Relaxed structures from a DFT study of an N vacancy near the interface of SiO2 on Si3N4

They can include metastable forms and reference structures, such as a clean host or a free molecule. Learned potentials proposed many of the starting structures, and made any amorphous part.

A periodic cell (H11N80O75Si97, net moment 1 μB), relaxed in r2SCAN:
263
Lattice="11.3 0 0 0 11.3 0 0.0291 0.0511 25.4063" pbc="T T T"
O 6.331 10.142 0.104
Si 6.903 8.622 0.216
N 1.83 6.484 0.315
Si 3.242 9.744 0.282
O 10.541 10.59 0.317
O 8.988 5.959 0.37
N 10.75 7.876 0.408
Si 9.68 2.254 0.674
O 5.017 5.934 0.782
N 4.218 8.376 0.784
O 11.138 2.943 0.907
N 1.708 9.275 0.864
Si 1.206 2.011 1.032
Si 6.154 4.813 1.076
N 3.815 11.155 1.063
N 8.351 3.102 1.268
Si 3.518 3.835 1.295
Si 5.551 10.919 1.252
Si 10.043 6.632 1.394
N 6.314 1.045 1.584
O 2.606 2.538 1.649
N 5.125 3.52 1.703
N 9.315 0.876 1.834
N 6.667 7.964 1.804
Si 1.562 6.135 1.935
Si 10.667 11.125 1.878
N 11.239 5.508 1.965
Si 7.821 1.6 2.055
N 0.723 0.883 2.201
N 2.754 4.969 2.307
Si 5.069 8.417 2.343
N 7.148 5.285 2.421
Si 1.351 9.188 2.564
Si 5.563 2.161 2.695
Si 8.083 3.896 2.782
N 5.25 10.056 2.769
Si 7.442 6.93 2.931
N 9.197 7.114 2.89
N 11.031 9.774 2.86
Si 3.802 11.019 2.857
H 10.316 9.059 2.958
N 1.52 7.536 3.059
N 7.117 2.551 3.388
Si 11.03 4.602 3.415
H 3.685 6.864 3.434
N 2.437 10.177 3.495
N 4.357 1.26 3.599
N 0.933 3.417 3.71
N 9.547 3.831 3.703
N 4.452 7.479 3.657
Si 0.762 1.69 3.818
Si 2.436 4.235 3.818
H 9.761 1.757 4.106
N 10.549 1.267 4.497
Si 9.718 6.702 4.519
N 11.217 5.971 4.612
N 6.883 7.362 4.566
N 2.462 5.646 4.721
Si 1.392 6.897 4.705
N 2.022 1.134 4.88
N 3.505 3.516 4.944
Si 3.583 1.857 5.068
N 8.511 5.529 5.107
Si 5.292 7.202 5.129
Si 1.959 10.707 5.085
H 7.499 2.433 5.16
Si 9.111 3.991 5.43
N 0.437 10.412 5.738
Si 10.407 0.3 5.846
N 9.337 7.757 5.836
N 8.149 2.676 5.92
Si 3.36 4.956 5.94
Si 7.85 6.821 5.903
N 4.899 5.673 6.006
H 5.608 10.714 6.112
N 1.904 7.65 6.206
N 3.103 10.118 6.244
N 9.039 10.665 6.289
H 10.956 4.917 6.371
N 5.117 8.281 6.513
N 4.229 1.517 6.642
N 10.261 4.228 6.637
Si 3.401 8.488 6.783
Si 4.398 11.097 6.834
Si 9.404 9.06 6.887
N 10.867 0.817 7.393
N 2.362 5.073 7.386
Si 5.837 5.245 7.397
N 7.053 6.522 7.366
Si 7.515 2.454 7.489
N 6.1 3.521 7.537
Si 0.513 10.643 7.46
Si 1.887 6.718 7.727
N 7.778 9.128 7.72
Si 8.081 10.86 7.737
N 6.884 0.811 7.796
Si 6.395 8.111 7.793
N 10.866 9.271 7.948
Si 4.72 2.532 8.039
Si 10.295 3.747 8.245
N 0.622 3.112 8.343
N 3.226 7.625 8.297
N 1.726 0.225 8.402
N 8.938 2.69 8.505
N 4.383 10.762 8.534
Si 0.555 1.461 8.588
Si 2.022 3.974 8.674
N 4.946 5.462 8.844
N 0.633 6.904 8.914
N 3.285 2.906 8.962
Si 5.767 0.356 9.11
N 8.901 11.155 9.228
Si 0.321 8.557 9.283
Si 4.346 6.953 9.421
N 5.681 8.057 9.374
Si 2.861 10.798 9.481
N 5.34 1.9 9.588
N 10.25 4.826 9.576
H 5.375 4.931 9.595
Si 9.343 1.482 9.664
N 1.788 9.461 9.895
H 9.36 4.93 10.04
N 11.014 1.319 10.112
N 1.753 4.819 10.156
Si 0.276 5.711 10.185
N 6.465 10.6 10.215
Si 3.869 2.197 10.468
Si 5.801 9.106 10.687
Si 8.01 11.127 10.684
N 10.893 8.683 10.833
N 3.413 0.508 10.903
N 8.298 1.54 11.006
N 3.885 6.521 11.039
H 8.788 7.047 10.98
Si 2.961 5.024 11.334
Si 1.117 9.25 11.458
N 4.282 9.254 11.544
Si 0.285 1.002 11.688
N 3.688 3.447 11.705
Si 9.957 7.549 11.722
N 11.165 6.261 11.805
O 6.788 8.698 11.93
Si 4.12 10.848 12.249
Si 3.72 7.763 12.269
N 0.778 10.694 12.291
N 8.398 10.733 12.32
N 1.994 8.06 12.423
Si 8.716 1.147 12.604
N 10.36 1.55 12.822
O 2.241 5.435 12.751
Si 1.137 6.622 12.917
N 5.708 11.112 12.927
O 5.438 4.782 13.01
Si 7.03 9.947 12.976
N 9.541 8.219 13.248
Si 4.335 3.604 13.345
H 10.037 9.095 13.391
O 3.119 10.947 13.539
O 7.653 1.631 13.738
N 4.663 7.269 13.737
O 5.072 2.248 13.762
O 7.431 6.744 13.788
Si 1.531 10.72 13.83
Si 5.934 6.065 13.872
Si 6.132 1.09 13.996
O 0.935 3.108 14.22
Si 11.184 1.881 14.251
Si 8.316 7.988 14.421
O 0.75 6.841 14.491
O 3.344 3.865 14.65
N 7.27 9.396 14.604
O 0.768 0.569 14.655
O 1.324 9.407 14.722
O 6.079 5.335 15.321
O 10.085 2.185 15.367
Si 1.991 3.368 15.439
Si 4.47 7.804 15.407
O 6.08 0.429 15.481
Si 1.417 7.981 15.457
O 4.729 9.405 15.533
O 2.932 7.539 15.808
Si 6.165 10.129 15.779
O 9.028 7.847 15.871
O 2.23 1.953 16.252
O 1.229 4.419 16.47
Si 5.981 6.245 16.659
O 10.137 5.774 16.898
O 0.736 8.193 16.905
Si 10.098 1.984 16.955
Si 9.046 6.932 17.212
O 8.619 1.47 17.287
O 7.466 6.503 17.323
Si 1.585 0.922 17.384
O 11.276 0.986 17.388
O 6.351 10.021 17.402
O 1.872 10.594 17.428
Si 11.236 4.717 17.457
O 10.383 3.372 17.704
O 5.247 5.252 17.687
Si 1.139 9.27 18.07
O 4.604 2.842 18.267
O 7.178 3.369 18.468
Si 7.848 1.897 18.631
Si 5.684 4.01 18.621
O 9.491 7.641 18.615
O 4.33 0.173 18.693
O 2.22 1.57 18.728
O 11.022 9.752 18.697
Si 5.821 10.837 18.717
O 6.688 0.859 18.926
O 0.413 5.212 18.91
Si 3.798 1.675 19.061
O 2.034 8.456 19.18
Si 9.887 8.94 19.52
O 8.929 1.669 19.806
O 8.503 9.726 19.794
O 5.669 4.679 20.089
O 5.971 9.922 20.052
O 3.808 6.634 20.17
Si 0.685 5.027 20.491
Si 2.468 7.524 20.456
O 3.924 2.178 20.593
O 1.811 3.867 20.641
O 1.293 6.484 20.926
Si 7.342 9.914 20.927
Si 4.806 5.668 21.031
O 10.547 8.805 21.014
Si 8.922 1.061 21.309
O 10.64 4.575 21.332
Si 3.108 3.294 21.431
O 7.641 0.078 21.603
O 10.215 0.123 21.586
O 2.869 8.504 21.694
O 3.953 4.598 21.912
O 5.793 6.562 21.929
O 7.3 8.725 22.026
Si 10.814 10.01 22.104
O 8.939 2.446 22.151
O 1.098 10.298 22.336
Si 10.058 3.574 22.509
O 2.657 2.482 22.732
Si 6.823 7.396 22.85
Si 2.176 9.25 22.939
O 11.302 2.676 22.995
O 8.096 6.459 23.241
O 10.132 9.499 23.475
Si 1.435 2.937 23.652
O 1.47 4.62 23.725
O 9.404 4.359 23.768
O 1.28 8.176 23.769
O 3.703 6.551 23.975
O 3.219 9.861 24.036
Si 8.348 5.382 24.442
N 6.139 7.776 24.374
Si 2.566 5.508 24.548
H 9.579 1.795 24.719
O 1.565 1.876 24.876
O 6.939 4.77 25.011
Si 4.726 7.169 25.112
Si 9.989 9.28 25.065
O 3.387 4.242 25.152
O 8.473 8.892 25.332
Si 1.104 8.003 25.362

A periodic cell (H11N80O75Si97, charge -1), relaxed in r2SCAN:
263
Lattice="11.3 0 0 0 11.3 0 0.0291 0.0511 25.4063" pbc="T T T"
O 6.331 10.144 0.106
Si 6.901 8.623 0.205
N 1.827 6.48 0.324
Si 3.241 9.741 0.289
O 10.526 10.583 0.306
O 8.993 5.939 0.372
N 10.746 7.867 0.401
Si 9.669 2.252 0.676
O 5.013 5.934 0.778
N 4.218 8.374 0.779
O 11.126 2.944 0.908
N 1.704 9.274 0.863
Si 1.191 2.008 1.044
Si 6.143 4.811 1.082
N 3.811 11.154 1.066
N 8.345 3.105 1.274
Si 3.506 3.83 1.302
Si 5.546 10.917 1.255
Si 10.039 6.628 1.396
N 6.305 1.046 1.584
O 2.595 2.533 1.653
N 5.114 3.518 1.707
N 9.299 0.87 1.822
N 6.667 7.965 1.791
Si 1.553 6.135 1.944
Si 10.652 11.121 1.872
N 11.231 5.507 1.97
Si 7.811 1.603 2.058
N 0.705 0.878 2.202
N 2.743 4.965 2.308
Si 5.068 8.415 2.339
N 7.139 5.287 2.419
Si 1.343 9.191 2.566
Si 5.552 2.159 2.701
Si 8.075 3.899 2.791
N 11.019 9.77 2.849
N 5.245 10.053 2.768
Si 7.434 6.935 2.931
N 9.189 7.124 2.879
Si 3.795 11.019 2.864
H 10.306 9.054 2.953
N 1.508 7.539 3.058
N 7.106 2.552 3.387
Si 11.015 4.609 3.429
H 3.669 6.868 3.424
N 2.425 10.181 3.493
N 4.348 1.26 3.601
N 4.442 7.477 3.643
N 0.916 3.42 3.708
N 9.532 3.838 3.716
Si 0.742 1.691 3.823
Si 2.419 4.236 3.822
H 9.751 1.807 4.13
N 10.525 1.268 4.483
Si 9.703 6.72 4.514
N 11.199 5.982 4.611
N 6.864 7.387 4.551
N 2.444 5.652 4.714
Si 1.377 6.905 4.711
N 2.008 1.14 4.869
N 3.49 3.522 4.942
Si 3.566 1.863 5.072
N 8.482 5.554 5.076
Si 5.275 7.212 5.124
Si 1.939 10.714 5.089
H 7.487 2.445 5.162
Si 9.08 4.024 5.447
N 0.416 10.423 5.734
Si 10.383 0.31 5.843
N 9.322 7.774 5.825
N 8.13 2.699 5.921
Si 3.344 4.969 5.94
Si 7.833 6.846 5.892
N 4.886 5.682 5.988
H 5.586 10.726 6.092
N 1.886 7.662 6.2
N 3.088 10.129 6.233
N 9.012 10.678 6.275
H 10.874 5.012 6.419
N 5.097 8.291 6.501
N 4.21 1.526 6.635
N 10.189 4.312 6.675
Si 3.382 8.503 6.781
Si 4.383 11.107 6.831
Si 9.387 9.079 6.884
N 7.034 6.535 7.348
N 10.842 0.84 7.374
N 2.351 5.096 7.378
Si 5.82 5.256 7.387
Si 7.49 2.469 7.493
N 6.072 3.534 7.521
Si 0.485 10.668 7.468
Si 1.867 6.734 7.731
N 7.757 9.139 7.7
Si 8.054 10.877 7.732
N 6.854 0.826 7.785
Si 6.379 8.125 7.786
N 10.842 9.283 7.939
Si 4.692 2.547 8.04
N 0.595 3.148 8.291
Si 10.259 3.775 8.269
N 3.208 7.644 8.29
N 1.696 0.257 8.396
N 8.903 2.713 8.503
N 4.358 10.765 8.52
Si 0.511 1.497 8.592
Si 1.992 3.991 8.663
N 4.93 5.481 8.828
N 3.254 2.923 8.947
N 0.603 6.911 8.905
Si 5.734 0.37 9.113
N 8.875 11.162 9.211
Si 0.286 8.568 9.288
Si 4.333 6.972 9.409
N 5.67 8.07 9.362
Si 2.825 10.811 9.477
N 5.305 1.918 9.577
H 5.347 4.941 9.581
N 10.221 4.856 9.603
Si 9.32 1.492 9.659
N 1.74 9.477 9.881
N 10.962 1.385 10.078
N 1.744 4.847 10.139
H 9.404 4.788 10.192
Si 0.261 5.73 10.201
N 6.45 10.61 10.199
Si 3.818 2.205 10.464
Si 5.785 9.124 10.677
Si 7.997 11.139 10.678
N 10.843 8.681 10.828
N 3.437 0.5 10.87
N 8.256 1.547 10.986
N 3.869 6.547 11.017
H 8.755 7.029 11.055
Si 2.961 5.037 11.31
Si 1.045 9.327 11.459
N 4.264 9.275 11.516
Si 0.461 1.315 11.651
N 3.712 3.482 11.683
N 11.163 6.275 11.832
Si 9.937 7.555 11.757
O 6.767 8.721 11.924
Si 3.667 7.802 12.221
Si 4.098 10.869 12.231
N 8.39 10.748 12.312
N 0.721 10.757 12.258
N 1.958 8.103 12.391
Si 8.733 1.178 12.581
O 2.252 5.453 12.724
N 10.339 1.663 12.774
Si 1.162 6.647 12.913
N 5.689 11.145 12.91
Si 7.013 9.982 12.96
O 5.367 4.864 13.05
Si 4.308 3.639 13.338
N 9.52 8.193 13.305
H 10.091 9.007 13.521
O 3.088 10.977 13.504
O 7.644 1.657 13.706
N 4.532 7.332 13.743
O 5.073 2.3 13.755
O 7.329 6.794 13.798
Si 1.478 10.804 13.76
Si 5.823 6.153 13.92
Si 6.127 1.13 13.97
Si 11.171 1.96 14.189
O 0.861 3.24 14.3
Si 8.244 8.005 14.436
O 0.944 6.872 14.521
O 0.794 0.681 14.618
N 7.208 9.418 14.593
O 3.323 3.885 14.654
O 1.222 9.515 14.714
O 10.07 2.17 15.346
Si 1.694 8.1 15.336
Si 4.072 8.054 15.277
O 5.995 5.422 15.36
O 4.584 9.598 15.379
O 6.082 0.48 15.467
Si 1.975 3.412 15.462
Si 6.069 10.167 15.718
O 8.906 7.821 15.912
O 2.236 1.999 16.282
O 1.278 4.47 16.54
O 4.939 7.374 16.529
Si 5.953 6.124 16.796
Si 10.125 1.962 16.92
O 10.121 5.758 16.893
O 1.174 8.11 16.883
Si 8.999 6.882 17.228
O 8.657 1.423 17.276
O 6.238 9.985 17.34
Si 1.605 0.928 17.374
O 11.297 0.96 17.38
O 7.439 6.413 17.415
O 1.941 10.608 17.43
Si 11.238 4.72 17.463
O 10.418 3.349 17.683
O 5.271 5.057 17.754
Si 1.29 9.236 18.05
O 4.675 2.693 18.349
Si 7.895 1.789 18.633
O 7.235 3.271 18.559
O 9.481 7.585 18.626
O 11.099 9.61 18.586
O 2.23 1.535 18.749
Si 5.732 3.866 18.715
Si 5.817 10.754 18.707
O 4.326 0.079 18.821
O 6.731 0.748 18.903
O 0.365 5.217 18.937
Si 3.794 1.585 19.133
O 2.131 8.486 19.248
Si 9.954 8.89 19.476
O 8.987 1.561 19.795
O 8.589 9.71 19.775
O 6.041 9.814 20.017
O 5.699 4.579 20.166
O 3.85 6.581 20.181
Si 0.684 5.023 20.503
Si 2.529 7.496 20.481
O 3.893 2.129 20.653
O 1.8 3.85 20.652
O 1.33 6.469 20.93
Si 7.406 9.855 20.894
O 10.62 8.791 20.974
Si 4.829 5.609 21.058
Si 8.958 1.007 21.309
O 10.642 4.576 21.359
Si 3.086 3.272 21.457
O 10.261 0.097 21.613
O 7.68 11.315 21.596
O 2.94 8.447 21.74
O 3.939 4.571 21.94
O 5.813 6.514 21.948
O 7.354 8.67 22
O 8.947 2.414 22.122
Si 10.863 9.973 22.09
O 1.148 10.261 22.316
Si 10.047 3.553 22.508
O 2.635 2.474 22.763
Si 6.841 7.372 22.85
Si 2.215 9.22 22.946
O 11.288 2.662 23.009
O 8.109 6.44 23.257
O 10.173 9.458 23.458
Si 1.413 2.932 23.676
O 1.45 4.614 23.748
O 9.375 4.318 23.77
O 1.3 8.162 23.776
O 3.697 6.54 23.979
O 3.236 9.857 24.044
N 6.136 7.775 24.361
Si 8.344 5.358 24.453
Si 2.558 5.502 24.559
H 9.568 1.796 24.721
O 1.546 1.861 24.89
O 6.928 4.76 25.016
Si 9.991 9.268 25.05
Si 4.724 7.167 25.106
O 3.38 4.234 25.157
O 8.468 8.887 25.29
Si 1.104 7.998 25.367

A periodic cell (H11N80O75Si97, charge -1), relaxed in r2SCAN:
263
Lattice="11.3 0 0 0 11.3 0 0.0291 0.0511 25.4063" pbc="T T T"
O 6.317 10.151 0.109
Si 6.884 8.63 0.222
N 1.811 6.48 0.322
Si 3.225 9.742 0.287
O 10.518 10.591 0.319
O 8.972 5.961 0.361
N 10.735 7.872 0.412
Si 9.656 2.258 0.681
O 5.001 5.939 0.78
N 4.2 8.378 0.789
O 11.113 2.947 0.913
N 1.689 9.274 0.862
Si 1.178 2.01 1.04
Si 6.134 4.816 1.077
N 3.795 11.156 1.062
N 8.329 3.109 1.273
Si 3.496 3.834 1.297
Si 5.53 10.923 1.256
Si 10.023 6.628 1.397
N 6.291 1.051 1.584
O 2.586 2.535 1.64
N 5.104 3.523 1.702
N 9.288 0.877 1.83
N 6.648 7.968 1.804
Si 1.539 6.133 1.943
Si 10.642 11.127 1.884
N 11.216 5.504 1.966
Si 7.797 1.607 2.059
N 0.699 0.88 2.202
N 2.73 4.964 2.307
Si 5.051 8.419 2.349
N 7.13 5.289 2.417
Si 1.33 9.187 2.567
Si 5.539 2.164 2.699
Si 8.063 3.901 2.792
N 5.23 10.059 2.77
Si 7.423 6.934 2.935
N 9.178 7.12 2.882
N 11.009 9.771 2.855
Si 3.779 11.022 2.86
H 10.294 9.059 2.965
N 1.498 7.535 3.062
N 7.092 2.556 3.389
Si 11.009 4.6 3.423
H 3.656 6.873 3.435
N 2.415 10.177 3.49
N 4.333 1.262 3.595
N 0.912 3.413 3.707
N 9.527 3.827 3.71
N 4.432 7.478 3.654
Si 0.739 1.685 3.825
Si 2.414 4.232 3.823
H 9.745 1.786 4.13
N 10.524 1.255 4.484
Si 9.698 6.706 4.514
N 11.195 5.971 4.608
N 6.859 7.374 4.558
N 2.441 5.643 4.72
Si 1.373 6.896 4.717
N 2.001 1.129 4.874
N 3.485 3.514 4.941
Si 3.559 1.855 5.073
N 8.479 5.537 5.077
Si 5.27 7.201 5.13
Si 1.936 10.701 5.091
H 7.486 2.434 5.161
Si 9.084 4.008 5.444
N 0.415 10.402 5.734
Si 10.387 0.292 5.842
N 9.32 7.755 5.829
N 8.133 2.683 5.918
Si 3.342 4.955 5.944
Si 7.83 6.827 5.894
N 4.884 5.669 5.993
H 5.581 10.716 6.071
N 1.887 7.644 6.212
N 3.086 10.11 6.231
N 9.017 10.657 6.269
H 10.887 4.986 6.411
N 5.097 8.28 6.505
N 4.205 1.512 6.634
N 10.199 4.289 6.669
Si 3.383 8.485 6.792
Si 4.383 11.091 6.82
Si 9.389 9.06 6.888
N 10.849 0.824 7.371
N 2.357 5.07 7.388
Si 5.819 5.237 7.389
N 7.034 6.516 7.35
Si 7.492 2.453 7.49
N 6.073 3.515 7.518
Si 0.484 10.648 7.469
Si 1.875 6.708 7.738
N 7.756 9.124 7.699
Si 8.055 10.864 7.718
N 6.852 0.809 7.77
Si 6.379 8.106 7.785
N 10.845 9.261 7.944
Si 4.697 2.525 8.042
N 0.606 3.13 8.295
Si 10.269 3.757 8.266
N 3.217 7.613 8.298
N 1.696 0.233 8.399
N 8.904 2.704 8.503
N 4.362 10.742 8.507
Si 0.515 1.478 8.591
Si 2.005 3.968 8.68
N 4.933 5.449 8.834
N 0.615 6.883 8.912
N 3.265 2.897 8.962
Si 5.738 0.342 9.101
N 8.88 11.165 9.19
Si 0.3 8.542 9.289
Si 4.337 6.936 9.425
N 5.671 8.036 9.357
Si 2.832 10.785 9.47
N 5.317 1.89 9.575
N 10.239 4.828 9.606
H 5.347 4.901 9.581
Si 9.321 1.49 9.664
N 1.759 9.446 9.878
N 10.964 1.369 10.077
N 1.766 4.816 10.167
H 9.411 4.785 10.181
Si 0.279 5.7 10.209
N 6.46 10.576 10.177
Si 3.836 2.172 10.472
Si 8.004 11.122 10.648
Si 5.796 9.089 10.665
N 10.867 8.656 10.83
N 3.451 0.465 10.86
N 8.256 1.528 10.996
N 3.895 6.501 11.045
H 8.777 7.001 11.035
Si 2.977 4.996 11.357
N 4.28 9.234 11.513
Si 1.075 9.292 11.46
Si 0.474 1.289 11.644
N 3.751 3.433 11.716
Si 9.952 7.53 11.747
N 11.173 6.249 11.829
O 6.797 8.667 11.891
Si 3.706 7.764 12.248
N 0.749 10.73 12.248
Si 4.117 10.832 12.214
N 8.435 10.696 12.254
N 1.988 8.066 12.404
Si 8.752 1.119 12.581
N 10.356 1.624 12.768
O 2.257 5.434 12.765
Si 1.157 6.63 12.921
Si 7.059 9.941 12.901
N 5.719 11.099 12.857
O 5.433 4.803 13.071
N 9.541 8.197 13.282
Si 4.393 3.554 13.363
H 10.038 9.078 13.4
O 3.115 10.964 13.494
N 4.657 7.329 13.747
Si 1.504 10.782 13.749
O 7.686 1.507 13.773
O 5.152 2.217 13.844
Si 5.893 6.089 13.948
O 7.393 6.769 13.893
Si 6.16 0.976 14.053
Si 11.181 1.923 14.187
O 0.865 3.207 14.331
O 0.794 6.872 14.502
Si 8.295 8.035 14.451
N 7.277 9.459 14.545
O 0.807 0.648 14.615
O 3.368 3.817 14.638
O 1.254 9.488 14.687
O 10.048 2.112 15.318
Si 4.439 8.099 15.298
O 4.685 9.693 15.335
O 6.022 5.323 15.386
Si 1.409 8.077 15.42
Si 2.026 3.362 15.45
Si 6.149 10.406 15.557
O 2.95 7.759 15.781
O 8.982 7.905 15.924
O 2.282 1.942 16.254
O 5.506 7.546 16.425
O 1.388 4.429 16.55
O 10.353 5.865 16.809
Si 6.206 6.12 16.769
Si 10.107 2.004 16.899
O 0.737 8.246 16.887
Si 9.189 6.917 17.191
O 6.328 10.371 17.198
O 8.627 1.517 17.302
O 7.714 6.241 17.35
Si 1.597 0.945 17.38
O 11.289 1.026 17.387
Si 0.034 4.732 17.426
O 1.898 10.622 17.458
O 10.4 3.428 17.583
O 5.389 5.263 17.832
Si 1.164 9.288 18.066
O 4.652 2.862 18.317
O 7.249 3.394 18.597
O 9.585 7.618 18.618
Si 5.837 10.934 18.637
O 4.335 0.23 18.706
O 2.216 1.616 18.731
Si 7.909 1.914 18.678
Si 5.744 3.993 18.741
O 11.061 9.775 18.727
O 0.4 5.186 18.926
O 6.712 0.921 19
Si 3.788 1.716 19.081
O 2.04 8.438 19.175
Si 9.937 8.927 19.518
O 9.016 1.634 19.815
O 8.54 9.696 19.766
O 6.017 9.905 19.892
O 5.659 4.617 20.223
O 3.786 6.595 20.191
Si 0.656 5.022 20.504
Si 2.455 7.508 20.454
O 3.899 2.199 20.621
O 1.773 3.859 20.678
Si 7.338 9.895 20.847
O 1.268 6.481 20.933
O 10.564 8.792 21.028
Si 4.769 5.648 21.089
Si 8.926 1.035 21.316
O 10.602 4.573 21.336
Si 3.069 3.294 21.468
O 7.634 0.049 21.554
O 10.211 0.107 21.635
O 2.859 8.49 21.693
O 3.89 4.604 21.976
O 5.747 6.563 21.969
O 7.245 8.72 21.965
Si 10.816 9.989 22.124
O 8.905 2.426 22.155
O 1.097 10.289 22.354
Si 10.017 3.567 22.506
O 2.617 2.464 22.755
Si 6.795 7.415 22.846
Si 2.173 9.232 22.943
O 11.263 2.678 23.002
O 8.073 6.482 23.24
O 10.126 9.47 23.486
Si 1.393 2.931 23.667
O 1.439 4.613 23.746
O 9.357 4.361 23.754
O 1.273 8.161 23.772
O 3.679 6.556 23.983
O 3.215 9.847 24.039
Si 8.32 5.395 24.437
N 6.117 7.795 24.373
Si 2.545 5.505 24.555
H 9.556 1.806 24.723
O 1.52 1.863 24.883
O 6.914 4.779 25.006
Si 4.708 7.176 25.114
Si 9.974 9.274 25.077
O 3.374 4.242 25.152
O 8.455 8.892 25.334
Si 1.088 7.998 25.366
